Relaxed point defects in HfLi2Se3 (C2/m)

Each is one defect in a periodic cell, named by the atoms that it adds and removes. Nearby atoms may have rearranged, and its site needn't be the most stable one. Unless it was free, the lattice is the bulk crystal's, which may come from another functional.

One Se vacancy (Hf10Li20Se29), relaxed in r2SCAN:
59
Lattice="-8.9055 0 6.3919 0 11.5676 0 -7.7969 -17.3514 -6.3546" pbc="T T T"
Se -9.815 -15.241 -4.79
Se -6.664 -9.546 -4.813
Se -6.741 -5.744 -4.788
Li -5.56 -3.823 -3.308
Li -8.92 -9.597 -3.167
Li -12.248 -7.747 -3.152
Li -5.553 -7.7 -3.167
Li -8.893 -5.771 -3.172
Li -9.033 -13.469 -2.999
Li -5.515 0.17 -3.026
Se -4.523 -2.014 -1.556
Se -7.689 -0.002 -1.554
Se -11.23 -13.605 -1.513
Se -14.466 -11.597 -1.467
Se -11.196 -9.615 -1.476
Se -14.508 -7.805 -1.493
Se -7.83 -7.794 -1.506
Se -11.049 -5.817 -1.534
Se -4.343 -5.781 -1.525
Se -7.84 -3.786 -1.522
Se -4.44 2.015 -1.485
Hf -16.604 -15.383 -0.017
Hf -13.445 -13.569 -0.023
Hf -10.024 -7.725 0.028
Hf -16.684 -7.64 0.035
Li -13.364 -5.791 0.031
Li -6.674 -5.778 0.01
Hf -10.071 -3.854 0.003
Hf -6.691 -1.957 0.011
Li -10.048 -0.024 0.027
Li -3.304 -0.006 -0.004
Hf -6.667 1.926 0.023
Hf -3.297 3.885 0.034
Li -0.071 5.939 -0.038
Hf -3.331 7.739 -0.003
Hf -13.386 -9.663 0.058
Se -8.887 -1.997 1.531
Se -5.629 -0.017 1.535
Se -8.857 1.973 1.542
Se -5.497 3.779 1.546
Se -5.526 7.778 1.549
Se -2.189 9.61 1.524
Se -12.191 -7.831 1.588
Se -9.01 -5.79 1.557
Se -12.241 -3.804 1.563
Se -12.504 -0.099 1.608
Se -2.301 5.827 1.579
Li -11.136 -5.76 3.202
Li -11.148 -1.959 3.18
Li -7.755 -0.019 3.187
Li -4.451 1.898 3.173
Li -7.784 3.836 3.174
Li -4.483 5.792 3.212
Li -7.821 7.723 3.191
Li -11.086 1.955 3.259
Se -6.691 1.945 4.744
Se -9.882 0.031 4.834
Se -9.985 3.855 4.917
Se -10.066 7.822 4.863
